Relaxed structures: Y4As3

In Y4As3 at 4 GPa, every Y atom was replaced by Sc, In or Gd. Each began in the structure of Y4As3, and the atoms and the lattice relaxed at 4 GPa within its symmetry.

Sc4As3 (R-3m), at 4 GPa, relaxed in r2SCAN (VASP):
{"group": "R-3m", "cell": {"a": 3.929, "c": 31.892}, "sites": [["As", "3a", 0, 0, 0], ["As", "6c", 0, 0, 0.2381], ["Sc", "6c", 0, 0, 0.1341], ["Sc", "6c", 0, 0, 0.3785]]}

Sc4As3 (R-3m), at 4 GPa, relaxed in PBEsol (VASP):
{"group": "R-3m", "cell": {"a": 3.917, "c": 31.009}, "sites": [["As", "3a", 0, 0, 0], ["As", "6c", 0, 0, 0.2378], ["Sc", "6c", 0, 0, 0.1343], ["Sc", "6c", 0, 0, 0.3787]]}

In4As3 (R-3m), at 4 GPa, relaxed in r2SCAN (VASP):
{"group": "R-3m", "cell": {"a": 3.937, "c": 35.846}, "sites": [["As", "3a", 0, 0, 0], ["As", "6c", 0, 0, 0.2422], ["In", "6c", 0, 0, 0.1351], ["In", "6c", 0, 0, 0.3786]]}

In4As3 (R-3m), at 4 GPa, relaxed in PBEsol (VASP):
{"group": "R-3m", "cell": {"a": 3.9, "c": 35.633}, "sites": [["As", "3a", 0, 0, 0], ["As", "6c", 0, 0, 0.2419], ["In", "6c", 0, 0, 0.1363], ["In", "6c", 0, 0, 0.3789]]}
